Relaxed point defects in InBO3 (R-3c)

Each is one defect in a periodic cell, named by the atoms that it adds and removes. Nearby atoms may have rearranged, and its site needn't be the most stable one. Unless it was free, the lattice is the bulk crystal's, which may come from another functional.

One interstitial Cu atom (B16CuIn16O48), relaxed in r2SCAN with the lattice free:
81
Lattice="4.8689 8.4333 0.0001 4.8692 -8.4335 -0.0001 -0.0002 5.6223 -10.5356" pbc="T T T"
In 4.87 -2.798 -10.525
In 2.45 1.404 -10.525
In 7.299 1.398 -10.525
O 5.868 -1.338 -9.252
O 3.214 -0.19 -9.251
O 5.536 1.533 -9.252
O 3.501 2.821 -9.209
O 8.364 2.786 -9.202
O 0.67 4.019 -9.203
O 7.987 5.836 -9.209
O 3.132 8.214 -9.209
O 5.585 10.065 -9.203
B 4.873 11.246 -9.225
B 4.88 2.737 -9.126
B 2.37 7.062 -9.125
B 7.369 7.072 -9.125
O 5.632 3.855 -8.934
O 2.962 5.851 -8.933
O 6.024 7.164 -8.934
Cu 4.872 5.623 -8.799
In 4.873 0.001 -7.88
In 2.374 4.159 -7.838
In 7.391 4.192 -7.838
In 4.854 8.52 -7.838
B 4.873 -2.795 -6.554
O 4.16 -1.618 -6.598
O 6.632 0.194 -6.598
B 2.451 1.4 -6.554
O 3.827 1.429 -6.598
B 7.295 1.399 -6.554
O 1.736 2.586 -6.554
O 9.072 4.425 -6.554
O 3.811 9.859 -6.554
O 6.621 2.59 -6.525
O 4.133 4.452 -6.467
O 1.372 5.627 -6.525
B 4.873 5.624 -6.457
O 6.258 5.568 -6.466
O 4.229 6.851 -6.467
O 6.626 8.654 -6.525
In 2.442 -1.397 -5.256
In 7.3 -1.405 -5.256
In 0.004 2.813 -5.264
In 4.878 2.807 -5.256
O 5.937 -4.236 -3.974
O 3.119 -3.023 -3.985
O 5.527 -1.215 -4.012
O 3.493 0.044 -4.012
B 4.873 0.002 -4.015
O 8.37 -0.006 -3.985
O 0.671 1.199 -3.974
O 5.601 1.176 -4.012
O 3.131 3.033 -3.985
O 8.011 3.041 -3.973
B 2.452 4.223 -3.963
B 7.297 4.227 -3.963
B 4.87 8.421 -3.963
O 5.922 4.193 -3.909
O 3.11 5.431 -3.909
O 5.588 7.247 -3.909
In 4.894 -2.88 -2.702
In 2.367 1.425 -2.702
In 7.359 1.46 -2.702
In 4.873 5.624 -2.639
O 3.748 -1.484 -1.587
O 6.723 -0.23 -1.587
O 4.149 1.719 -1.587
B 2.384 -1.436 -1.396
B 7.363 -1.436 -1.396
B 4.873 2.876 -1.396
B 4.873 -5.621 -1.324
O 4.168 -4.434 -1.344
O 6.603 -2.584 -1.301
O 1.77 -0.204 -1.301
O 9.067 1.608 -1.343
O 1.385 2.83 -1.344
O 6.247 2.792 -1.301
O 4.195 4.064 -1.294
O 6.563 5.817 -1.294
O 3.861 6.991 -1.294
In 4.874 0.002 -0.625

Si in place of one B atom (B15In16O48Si, charge +1), loosely relaxed in r2SCAN:
80
Lattice="-4.8409 -8.3846 0 -9.6817 0 0 -4.8409 -2.7949 -10.3409" pbc="T T T"
O -11.384 -8.576 -9.073
O -8.951 -6.757 -9.115
O -11.054 -5.641 -9.115
B -9.681 -5.593 -9.149
O -6.251 -5.561 -9.06
O -9.04 -4.379 -9.118
O -11.413 -2.629 -9.067
B -16.969 -9.85 -8.971
O -13.41 -9.82 -9.024
B -12.035 -9.775 -8.974
O -16.327 -8.634 -9.027
O -13.829 -6.669 -9.011
B -14.573 -5.514 -8.944
O -8.702 -9.932 -8.831
O -13.949 -4.232 -8.777
O -6.423 -2.58 -8.844
In -14.517 -8.383 -7.766
In -9.685 -8.208 -7.758
In -11.922 -4.289 -7.747
In -7.432 -4.284 -7.75
Si -4.829 -2.829 -7.185
O -10.363 -9.855 -6.606
O -5.673 -4.077 -6.569
O -13.003 -2.884 -6.581
O -15.197 -9.988 -6.476
O -12.791 -8.172 -6.476
O -7.95 -8.222 -6.463
O -15.574 -7.003 -6.479
B -12.13 -6.97 -6.451
B -7.264 -7.032 -6.452
O -10.751 -6.914 -6.456
O -8.003 -5.865 -6.451
O -12.817 -5.779 -6.459
O -8.27 -2.773 -6.465
O -10.277 -4.001 -6.447
B -9.642 -2.775 -6.448
In -12.044 -9.779 -5.201
In -4.865 -5.56 -5.19
In -12.116 -1.445 -5.192
In -9.68 -5.593 -5.11
B -14.519 -8.388 -3.906
O -11.052 -8.377 -3.9
B -9.675 -8.391 -3.887
O -6.216 -8.415 -3.894
O -13.855 -7.18 -3.897
O -8.986 -7.201 -3.863
O -11.42 -5.387 -3.862
O -6.579 -5.385 -3.895
B -12.108 -4.193 -3.884
O -8.632 -4.185 -3.859
B -7.256 -4.185 -3.883
O -3.802 -4.191 -3.892
O -11.409 -3.008 -3.896
O -6.566 -2.995 -3.893
O -8.961 -1.182 -3.896
O -4.151 -1.201 -3.899
In -12.126 -6.991 -2.612
In -7.244 -7.008 -2.611
In -9.674 -2.771 -2.611
In -4.836 -2.794 -2.607
O -12.779 -8.572 -1.277
O -7.913 -8.58 -1.251
O -10.392 -6.768 -1.312
O -5.548 -6.774 -1.287
O -13.154 -5.622 -1.254
B -9.681 -5.591 -1.325
O -8.306 -5.617 -1.312
B -4.848 -5.581 -1.289
O -10.343 -4.385 -1.308
O -5.534 -4.392 -1.309
O -3.105 -2.594 -1.306
O -10.715 -1.418 -1.28
B -7.255 -1.391 -1.283
O -5.883 -1.393 -1.313
B -2.417 -1.407 -1.284
O -7.979 -2.561 -1.24
In -14.531 -8.376 -0.087
In -9.687 -8.341 -0.048
In -12.058 -4.205 -0.045
In -7.296 -4.222 -0.043

Si in place of one B atom (B15In16O48Si, charge -1), loosely relaxed in r2SCAN:
80
Lattice="-4.8409 -8.3846 0 -9.6817 0 0 -4.8409 -2.7949 -10.3409" pbc="T T T"
In -4.841 -2.793 -10.178
O -8.568 -9.581 -9.243
O -13.693 -4.552 -9.234
O -6.781 -2.637 -9.244
B -12.188 -9.783 -9.117
B -16.895 -9.708 -9.117
O -13.559 -9.736 -9.061
O -11.438 -8.626 -9.077
O -16.171 -8.542 -9.061
O -13.83 -6.874 -9.057
O -8.973 -6.766 -9.066
B -14.479 -5.664 -9.113
O -11.052 -5.617 -9.068
B -9.681 -5.592 -9.077
O -6.174 -5.597 -9.076
O -9.019 -4.392 -9.068
O -11.426 -2.551 -9.077
In -9.699 -8.339 -7.79
In -12.044 -4.203 -7.79
In -7.295 -4.232 -7.791
In -14.52 -8.388 -7.688
Si -4.843 -2.787 -7.023
O -7.943 -8.213 -6.489
B -12.115 -6.965 -6.462
B -7.271 -7.012 -6.461
O -10.739 -6.936 -6.494
O -12.819 -5.781 -6.489
O -7.983 -5.833 -6.49
O -10.316 -4 -6.488
B -9.653 -2.794 -6.461
O -8.276 -2.774 -6.491
O -15.19 -9.993 -6.418
O -10.389 -9.815 -6.372
O -12.794 -8.16 -6.42
O -15.578 -7.002 -6.42
O -5.656 -4.09 -6.392
O -12.988 -2.856 -6.397
In -9.681 -5.59 -5.163
In -4.843 -5.588 -5.132
In -7.259 -1.395 -5.133
In -2.42 -1.406 -5.134
B -14.523 -8.386 -3.869
B -9.676 -8.38 -3.851
O -6.215 -8.393 -3.866
O -13.84 -7.193 -3.87
O -8.975 -7.193 -3.888
O -11.421 -5.401 -3.887
B -12.099 -4.201 -3.852
O -8.647 -4.179 -3.884
B -7.269 -4.191 -3.851
O -8.988 -1.189 -3.866
O -11.051 -8.373 -3.831
O -6.586 -5.387 -3.834
O -3.792 -4.194 -3.838
O -11.405 -3.013 -3.833
O -6.578 -3.003 -3.836
O -4.15 -1.189 -3.833
In -12.125 -7.002 -2.569
In -7.234 -6.999 -2.569
In -9.684 -2.77 -2.568
In -4.84 -2.799 -2.564
O -13.137 -5.551 -1.352
O -12.817 -8.609 -1.283
O -7.986 -8.602 -1.349
O -10.38 -6.776 -1.302
O -5.499 -6.798 -1.282
B -9.681 -5.592 -1.304
O -8.307 -5.605 -1.304
B -4.832 -5.597 -1.295
O -10.357 -4.394 -1.301
O -5.529 -4.406 -1.271
O -7.921 -2.618 -1.344
O -3.103 -2.586 -1.269
O -10.727 -1.367 -1.284
B -7.27 -1.403 -1.293
O -5.891 -1.396 -1.272
B -2.418 -1.389 -1.294
In -9.679 -8.373 -0.012
In -12.091 -4.2 -0.015
In -7.27 -4.204 -0.013

Si in place of one B atom (B15In16O48Si, atomic moments summing to 0.6 μB), loosely relaxed in r2SCAN:
80
Lattice="-4.8409 -8.3846 0 -9.6817 0 0 -4.8409 -2.7949 -10.3409" pbc="T T T"
In -4.84 -2.796 -10.32
B -16.927 -9.757 -9.064
O -13.505 -9.772 -9.058
B -12.13 -9.783 -9.064
O -8.623 -9.725 -9.075
O -16.23 -8.572 -9.059
O -11.425 -8.598 -9.069
O -13.829 -6.813 -9.058
O -8.967 -6.762 -9.092
B -14.507 -5.615 -9.064
O -11.052 -5.621 -9.091
B -9.681 -5.59 -9.111
O -6.204 -5.598 -9.068
O -13.79 -4.439 -9.079
O -9.022 -4.387 -9.093
O -11.412 -2.576 -9.068
O -6.627 -2.609 -9.076
In -9.698 -8.281 -7.788
In -7.34 -4.26 -7.787
In -12.004 -4.229 -7.785
In -14.521 -8.386 -7.743
Si -4.84 -2.794 -6.905
O -7.952 -8.22 -6.48
B -12.126 -6.96 -6.463
B -7.271 -7.023 -6.463
O -10.748 -6.924 -6.488
O -12.824 -5.772 -6.482
O -7.99 -5.847 -6.486
O -10.301 -3.999 -6.486
B -9.644 -2.789 -6.464
O -8.267 -2.778 -6.484
O -15.18 -9.987 -6.439
O -10.405 -9.809 -6.418
O -12.804 -8.155 -6.438
O -15.579 -7.014 -6.439
O -5.662 -4.108 -6.421
O -12.973 -2.851 -6.421
In -12.119 -9.759 -5.135
In -9.681 -5.591 -5.15
In -4.85 -5.616 -5.136
In -12.071 -1.395 -5.135
B -14.521 -8.385 -3.862
O -11.051 -8.377 -3.857
B -9.674 -8.385 -3.874
O -6.214 -8.382 -3.862
O -13.831 -7.197 -3.865
O -8.981 -7.194 -3.889
O -11.418 -5.396 -3.888
O -6.582 -5.384 -3.858
B -12.104 -4.199 -3.874
O -8.642 -4.183 -3.887
B -7.264 -4.187 -3.874
O -3.798 -4.199 -3.869
O -11.408 -3.011 -3.858
O -6.575 -2.996 -3.872
O -8.996 -1.193 -3.863
O -4.144 -1.193 -3.869
In -12.106 -6.99 -2.588
In -7.256 -6.99 -2.587
In -9.68 -2.791 -2.587
In -4.84 -2.796 -2.595
O -12.793 -8.594 -1.292
O -7.954 -8.59 -1.306
O -10.377 -6.776 -1.308
O -5.524 -6.784 -1.289
O -13.142 -5.586 -1.307
B -9.681 -5.591 -1.311
O -8.307 -5.601 -1.311
B -4.838 -5.591 -1.297
O -10.36 -4.396 -1.309
O -5.528 -4.398 -1.294
O -7.946 -2.595 -1.304
O -3.109 -2.59 -1.293
O -10.726 -1.393 -1.293
B -7.26 -1.401 -1.297
O -5.884 -1.399 -1.296
B -2.421 -1.397 -1.297
In -9.688 -8.358 -0.03
In -12.074 -4.2 -0.031
In -7.28 -4.214 -0.03

Si in place of one B atom (B15In16O48Si, charge +1), relaxed in HSE06:
80
Lattice="-4.8409 -8.3846 0 -9.6817 0 0 -4.8409 -2.7949 -10.3409" pbc="T T T"
O -13.487 -9.751 -9.06
B -12.109 -9.771 -9.06
O -16.256 -8.607 -9.058
O -11.423 -8.58 -9.099
O -8.966 -6.766 -9.107
O -11.059 -5.637 -9.103
B -9.685 -5.604 -9.136
O -9.055 -4.387 -9.107
O -11.4 -2.614 -9.071
O -6.595 -2.597 -9.053
B -16.932 -9.81 -9.042
O -8.638 -9.831 -9.001
O -13.808 -6.552 -8.955
O -6.26 -5.523 -9.026
B -14.602 -5.454 -8.846
O -14.04 -4.119 -8.563
In -14.514 -8.363 -7.756
In -9.684 -8.304 -7.803
In -7.441 -4.254 -7.75
In -11.868 -4.273 -7.736
Si -4.775 -3.037 -7.069
O -10.371 -10.022 -6.745
O -15.186 -9.987 -6.459
O -12.774 -8.178 -6.473
O -7.959 -8.239 -6.479
O -15.586 -7.029 -6.463
B -12.098 -6.983 -6.456
O -10.721 -6.964 -6.482
B -7.279 -7.044 -6.465
O -8.002 -5.874 -6.47
O -12.954 -2.908 -6.529
O -8.26 -2.749 -6.482
O -12.773 -5.788 -6.437
O -5.713 -4.167 -6.429
O -10.246 -3.997 -6.432
B -9.63 -2.765 -6.438
In -12.086 -1.426 -5.179
In -7.191 -1.408 -5.206
In -14.527 -5.642 -5.135
In -9.669 -5.617 -5.118
B -14.507 -8.419 -3.885
O -11.047 -8.383 -3.926
B -9.673 -8.403 -3.909
O -6.2 -8.419 -3.875
O -13.829 -7.221 -3.876
O -8.977 -7.221 -3.876
O -11.408 -5.39 -3.867
O -6.574 -5.387 -3.871
B -12.102 -4.201 -3.881
O -8.626 -4.191 -3.868
B -7.252 -4.19 -3.882
O -3.793 -4.204 -3.89
O -11.412 -3.011 -3.878
O -6.566 -2.998 -3.889
O -8.96 -1.212 -3.89
O -4.165 -1.219 -3.942
In -12.11 -6.99 -2.601
In -7.254 -6.995 -2.61
In -9.673 -2.783 -2.597
In -4.833 -2.791 -2.61
O -12.8 -8.563 -1.263
O -7.937 -8.584 -1.303
O -10.383 -6.764 -1.324
O -5.542 -6.736 -1.324
O -13.152 -5.581 -1.294
B -9.683 -5.583 -1.312
O -8.312 -5.601 -1.301
B -4.843 -5.548 -1.311
O -10.344 -4.379 -1.281
O -5.531 -4.362 -1.301
O -3.096 -2.58 -1.299
O -10.713 -1.395 -1.261
B -7.27 -1.375 -1.277
O -5.9 -1.376 -1.327
B -2.412 -1.393 -1.287
O -7.991 -2.544 -1.219
In -9.687 -8.346 -0.052
In -4.884 -8.3 -0.071
In -12.067 -4.193 -0.031
In -7.307 -4.201 -0.038

Si in place of one B atom (B15In16O48Si, atomic moments summing to 0.6 μB), loosely relaxed in HSE06:
80
Lattice="-4.8409 -8.3846 0 -9.6817 0 0 -4.8409 -2.7949 -10.3409" pbc="T T T"
In -4.84 -2.795 -10.317
B -16.93 -9.76 -9.068
O -13.498 -9.767 -9.06
B -12.125 -9.781 -9.067
O -8.623 -9.726 -9.081
O -16.233 -8.577 -9.062
O -11.424 -8.597 -9.07
O -13.834 -6.805 -9.061
O -8.97 -6.76 -9.088
B -14.51 -5.609 -9.068
O -11.05 -5.616 -9.087
B -9.68 -5.588 -9.104
O -6.204 -5.593 -9.068
O -13.793 -4.435 -9.084
O -9.022 -4.387 -9.089
O -11.414 -2.575 -9.069
O -6.626 -2.605 -9.082
In -9.699 -8.29 -7.788
In -7.334 -4.256 -7.788
In -12.009 -4.224 -7.788
In -14.522 -8.386 -7.744
Si -4.839 -2.797 -6.917
O -7.952 -8.218 -6.48
B -12.125 -6.961 -6.466
B -7.273 -7.024 -6.465
O -10.75 -6.93 -6.488
O -12.82 -5.774 -6.481
O -7.987 -5.847 -6.485
O -10.305 -3.997 -6.484
B -9.645 -2.791 -6.466
O -8.271 -2.782 -6.483
O -15.179 -9.99 -6.443
O -10.411 -9.816 -6.433
O -12.804 -8.153 -6.442
O -15.583 -7.017 -6.444
O -5.655 -4.112 -6.432
O -12.974 -2.848 -6.436
In -9.681 -5.591 -5.156
In -12.121 -9.759 -5.143
In -4.851 -5.619 -5.143
In -12.073 -1.393 -5.144
B -14.522 -8.383 -3.862
O -11.05 -8.376 -3.856
B -9.676 -8.385 -3.875
O -6.212 -8.38 -3.862
O -13.834 -7.196 -3.865
O -8.984 -7.196 -3.888
O -11.422 -5.39 -3.886
O -6.583 -5.381 -3.856
B -12.106 -4.196 -3.874
O -8.638 -4.179 -3.885
B -7.263 -4.185 -3.874
O -3.798 -4.195 -3.869
O -11.411 -3.009 -3.858
O -6.576 -2.995 -3.871
O -8.997 -1.189 -3.864
O -4.147 -1.191 -3.87
In -12.107 -6.992 -2.58
In -7.256 -6.991 -2.579
In -9.681 -2.789 -2.58
In -4.841 -2.795 -2.587
O -12.796 -8.597 -1.288
O -7.953 -8.592 -1.303
O -10.375 -6.776 -1.304
O -5.521 -6.787 -1.287
O -13.144 -5.589 -1.306
B -9.682 -5.592 -1.306
O -8.31 -5.601 -1.308
B -4.838 -5.595 -1.293
O -10.361 -4.398 -1.306
O -5.526 -4.403 -1.291
O -7.947 -2.596 -1.301
O -3.106 -2.588 -1.289
O -10.727 -1.393 -1.289
B -7.264 -1.402 -1.292
O -5.89 -1.402 -1.292
B -2.419 -1.397 -1.293
In -9.687 -8.363 -0.026
In -12.08 -4.199 -0.025
In -7.276 -4.21 -0.025

Si in place of one B atom (B15In16O48Si, charge -1), loosely relaxed in HSE06:
80
Lattice="-4.8409 -8.3846 0 -9.6817 0 0 -4.8409 -2.7949 -10.3409" pbc="T T T"
In -4.841 -2.793 -10.162
O -8.563 -9.576 -9.244
O -13.693 -4.556 -9.232
O -6.787 -2.634 -9.243
B -12.191 -9.783 -9.115
B -16.894 -9.705 -9.116
O -13.559 -9.736 -9.059
O -11.444 -8.627 -9.075
O -16.172 -8.542 -9.06
O -13.83 -6.872 -9.055
O -8.976 -6.765 -9.062
B -14.477 -5.665 -9.11
O -11.049 -5.612 -9.062
B -9.681 -5.591 -9.071
O -6.17 -5.599 -9.073
O -9.017 -4.394 -9.063
O -11.424 -2.546 -9.074
In -9.701 -8.344 -7.789
In -12.047 -4.198 -7.789
In -7.289 -4.233 -7.79
In -14.521 -8.386 -7.693
Si -4.842 -2.789 -7.045
O -7.944 -8.21 -6.485
B -12.115 -6.965 -6.461
B -7.271 -7.013 -6.46
O -10.741 -6.94 -6.49
O -12.814 -5.782 -6.484
O -7.98 -5.835 -6.485
O -10.317 -3.997 -6.484
B -9.653 -2.794 -6.46
O -8.279 -2.778 -6.486
O -15.187 -9.994 -6.42
O -10.393 -9.821 -6.385
O -12.794 -8.157 -6.421
O -15.581 -7.006 -6.422
O -5.652 -4.093 -6.403
O -12.988 -2.852 -6.407
In -9.681 -5.591 -5.164
In -4.847 -5.581 -5.142
In -7.252 -1.395 -5.139
In -2.424 -1.411 -5.141
B -14.522 -8.384 -3.872
B -9.675 -8.379 -3.853
O -6.213 -8.393 -3.871
O -13.843 -7.192 -3.873
O -8.977 -7.194 -3.888
O -11.422 -5.399 -3.886
B -12.099 -4.201 -3.855
O -8.644 -4.179 -3.884
B -7.269 -4.191 -3.854
O -8.988 -1.185 -3.871
O -11.048 -8.372 -3.832
O -6.587 -5.385 -3.835
O -3.789 -4.194 -3.842
O -11.406 -3.014 -3.835
O -6.58 -3.004 -3.84
O -4.15 -1.185 -3.837
In -12.126 -7.004 -2.565
In -7.234 -7.002 -2.566
In -9.683 -2.767 -2.566
In -4.84 -2.797 -2.569
O -13.138 -5.552 -1.352
O -12.814 -8.611 -1.279
O -7.985 -8.604 -1.349
O -10.378 -6.775 -1.299
O -5.498 -6.794 -1.28
B -9.681 -5.592 -1.3
O -8.309 -5.604 -1.301
B -4.831 -5.598 -1.294
O -10.357 -4.396 -1.298
O -5.525 -4.406 -1.271
O -7.921 -2.617 -1.343
O -3.103 -2.585 -1.269
O -10.73 -1.37 -1.281
B -7.271 -1.404 -1.291
O -5.893 -1.4 -1.271
B -2.418 -1.389 -1.293
In -9.681 -8.375 -0.013
In -12.091 -4.198 -0.012
In -7.269 -4.202 -0.011

N in place of one O atom (B16In16NO47, charge -1), loosely relaxed in r2SCAN:
80
Lattice="-4.8409 -8.3846 0 -9.6817 0 0 -4.8409 -2.7949 -10.3409" pbc="T T T"
In -12.099 -6.977 -10.316
In -7.281 -6.989 -10.327
B -16.939 -9.774 -9.079
O -13.474 -9.779 -9.053
B -12.097 -9.779 -9.058
O -8.634 -9.749 -9.119
O -11.404 -8.591 -9.051
O -13.846 -6.797 -9.056
B -14.53 -5.598 -9.074
O -6.227 -5.596 -9.059
O -13.836 -4.419 -9.112
O -11.414 -2.578 -9.105
O -6.571 -2.589 -9.071
O -16.248 -8.579 -9.042
O -9.015 -6.78 -9.029
O -11.076 -5.564 -9.01
B -9.699 -5.581 -9.021
O -8.993 -4.396 -9.046
In -7.253 -4.183 -7.761
In -14.521 -8.386 -7.741
In -9.666 -8.428 -7.731
In -12.132 -4.137 -7.703
O -15.155 -9.982 -6.467
O -10.414 -9.987 -6.458
O -12.782 -8.203 -6.469
O -7.949 -8.142 -6.469
O -15.559 -6.967 -6.476
B -12.096 -7.01 -6.46
O -10.719 -7.007 -6.452
B -7.255 -6.964 -6.466
O -12.79 -5.831 -6.457
O -7.941 -5.77 -6.456
O -10.313 -3.993 -6.46
O -5.574 -3.989 -6.467
N -13.114 -2.795 -6.465
B -9.642 -2.795 -6.463
O -8.267 -2.796 -6.464
B -4.82 -2.797 -6.463
In -9.681 -5.59 -5.183
In -4.825 -5.55 -5.194
In -12.13 -1.453 -5.223
In -7.254 -1.406 -5.166
B -14.539 -8.394 -3.905
O -11.067 -8.382 -3.865
B -9.689 -8.379 -3.853
O -6.234 -8.411 -3.915
O -13.856 -7.196 -3.897
O -9.006 -7.18 -3.872
O -11.407 -5.398 -3.885
O -6.563 -5.386 -3.876
O -8.633 -4.199 -3.871
B -7.256 -4.197 -3.868
O -6.571 -3.003 -3.856
O -8.992 -1.197 -3.881
B -12.097 -4.202 -3.848
O -3.793 -4.228 -3.807
O -11.414 -3.014 -3.822
O -4.155 -1.175 -3.817
In -12.122 -6.987 -2.602
In -7.26 -6.999 -2.609
In -9.682 -2.796 -2.585
In -4.833 -2.791 -2.579
O -12.796 -8.596 -1.317
O -7.947 -8.583 -1.289
O -10.371 -6.782 -1.301
O -5.531 -6.784 -1.31
O -13.149 -5.589 -1.294
B -9.68 -5.59 -1.293
O -8.302 -5.59 -1.294
B -4.846 -5.59 -1.293
O -10.372 -4.398 -1.283
O -5.53 -4.394 -1.275
O -7.947 -2.595 -1.296
O -3.115 -2.582 -1.267
O -10.727 -1.392 -1.304
B -7.261 -1.401 -1.297
O -5.886 -1.401 -1.283
B -2.42 -1.395 -1.289
In -9.679 -8.384 -0.001
In -9.677 -0.003 -0.009

N in place of one O atom (B16In16NO47, charge +1), loosely relaxed in r2SCAN:
80
Lattice="-4.8409 -8.3846 0 -9.6817 0 0 -4.8409 -2.7949 -10.3409" pbc="T T T"
In -14.516 -2.804 -10.331
O -11.403 -8.596 -9.051
O -13.823 -6.794 -9.052
O -8.979 -6.787 -9.067
O -11.048 -5.608 -9.055
B -9.673 -5.597 -9.064
O -13.833 -4.41 -9.053
O -8.992 -4.403 -9.056
O -11.377 -2.594 -9.057
B -16.914 -9.795 -9.026
O -13.466 -9.794 -9.038
B -12.09 -9.791 -9.039
O -16.255 -8.591 -9.046
B -14.514 -5.603 -9.046
O -6.212 -5.609 -9.028
O -6.559 -2.601 -9.033
O -8.617 -9.833 -8.947
In -14.511 -8.392 -7.764
In -9.684 -8.349 -7.769
In -12.077 -4.204 -7.793
In -7.278 -4.213 -7.775
O -15.199 -9.995 -6.452
O -10.404 -9.975 -6.5
O -15.56 -7.019 -6.451
B -12.101 -6.978 -6.458
O -10.724 -6.974 -6.464
B -7.252 -7.009 -6.459
O -12.801 -5.787 -6.465
O -7.941 -5.815 -6.471
O -10.352 -4.001 -6.465
B -9.673 -2.805 -6.458
O -8.293 -2.8 -6.46
B -4.914 -2.786 -6.46
O -12.793 -8.171 -6.445
O -7.964 -8.194 -6.45
O -5.549 -3.996 -6.424
N -13.163 -2.806 -6.439
In -14.523 -5.638 -5.153
In -9.669 -5.597 -5.153
In -12.12 -9.769 -5.142
In -12.078 -1.391 -5.118
O -3.771 -4.139 -3.989
B -14.515 -8.385 -3.852
O -11.055 -8.374 -3.882
B -9.676 -8.38 -3.869
O -6.209 -8.372 -3.864
O -8.984 -7.19 -3.865
O -11.416 -5.392 -3.87
O -6.555 -5.387 -3.87
B -12.068 -4.186 -3.896
O -8.624 -4.195 -3.878
B -7.247 -4.193 -3.88
O -11.373 -3.004 -3.857
O -6.562 -2.996 -3.886
O -8.997 -1.196 -3.862
O -4.153 -1.188 -3.862
O -13.823 -7.195 -3.844
In -12.084 -6.995 -2.561
In -7.256 -6.975 -2.566
In -9.654 -2.81 -2.56
In -4.842 -2.793 -2.586
O -12.785 -8.59 -1.275
O -7.933 -8.593 -1.291
O -10.358 -6.786 -1.289
O -5.52 -6.786 -1.268
O -13.138 -5.59 -1.294
B -9.672 -5.594 -1.287
O -8.296 -5.593 -1.288
B -4.835 -5.593 -1.29
O -10.359 -4.402 -1.285
O -5.522 -4.399 -1.307
O -7.931 -2.592 -1.282
O -3.103 -2.597 -1.302
O -10.714 -1.409 -1.285
B -7.248 -1.397 -1.281
O -5.873 -1.391 -1.293
B -2.408 -1.405 -1.295
In -9.663 -8.38 -0.013
In -12.082 -4.195 -0.011
In -7.257 -4.205 -0.012

N in place of one O atom (B16In16NO47, atomic moments summing to 0.7 μB), relaxed in r2SCAN:
80
Lattice="-4.8409 -8.3846 0 -9.6817 0 0 -4.8409 -2.7949 -10.3409" pbc="T T T"
B -16.934 -9.783 -9.057
B -12.101 -9.789 -9.05
O -16.257 -8.585 -9.055
O -11.41 -8.597 -9.057
O -13.838 -6.793 -9.053
O -8.998 -6.784 -9.06
B -14.527 -5.599 -9.057
O -11.063 -5.592 -9.051
B -9.686 -5.59 -9.057
O -13.839 -4.411 -9.076
O -8.997 -4.4 -9.057
O -11.397 -2.584 -9.086
O -6.576 -2.602 -9.053
O -13.477 -9.785 -9.048
O -8.631 -9.802 -9.017
O -6.224 -5.6 -9.04
In -14.525 -8.391 -7.757
In -9.684 -8.371 -7.762
In -12.093 -4.182 -7.778
In -7.277 -4.202 -7.76
O -15.195 -9.986 -6.463
O -10.418 -9.984 -6.515
O -12.799 -8.172 -6.459
O -7.961 -8.188 -6.462
O -15.572 -6.996 -6.463
B -12.109 -6.98 -6.464
O -10.732 -6.981 -6.469
B -7.267 -6.998 -6.465
O -12.801 -5.789 -6.465
O -7.957 -5.805 -6.47
O -10.352 -3.993 -6.464
N -13.142 -2.793 -6.467
B -9.672 -2.797 -6.464
O -8.294 -2.797 -6.465
B -4.908 -2.795 -6.466
O -5.577 -3.992 -6.414
In -12.119 -9.775 -5.168
In -14.525 -5.609 -5.165
In -9.686 -5.59 -5.17
In -12.095 -1.414 -5.148
B -14.528 -8.389 -3.871
O -11.066 -8.38 -3.886
B -9.687 -8.381 -3.872
O -6.223 -8.388 -3.875
O -13.839 -7.197 -3.867
O -8.998 -7.187 -3.877
O -11.417 -5.395 -3.874
O -6.569 -5.384 -3.872
B -12.093 -4.196 -3.871
O -8.636 -4.195 -3.878
B -7.26 -4.19 -3.878
O -3.791 -4.179 -3.908
O -6.577 -2.994 -3.876
O -8.997 -1.196 -3.871
O -4.158 -1.185 -3.855
O -11.398 -3.01 -3.843
In -12.103 -6.992 -2.584
In -7.264 -6.986 -2.586
In -9.673 -2.799 -2.576
In -4.842 -2.797 -2.589
O -12.794 -8.591 -1.295
O -7.944 -8.588 -1.294
O -10.37 -6.784 -1.299
O -5.531 -6.785 -1.288
O -13.147 -5.592 -1.294
B -9.682 -5.592 -1.294
O -8.305 -5.591 -1.295
B -4.843 -5.592 -1.293
O -10.369 -4.398 -1.287
O -5.531 -4.398 -1.297
O -7.943 -2.593 -1.291
O -3.114 -2.589 -1.29
O -10.725 -1.402 -1.29
B -7.259 -1.397 -1.293
O -5.883 -1.395 -1.297
B -2.419 -1.4 -1.294
In -9.67 -8.382 -0.013
In -7.263 -4.201 -0.002
In -2.421 -4.189 -0.007
In -0.002 -0.002 0.001
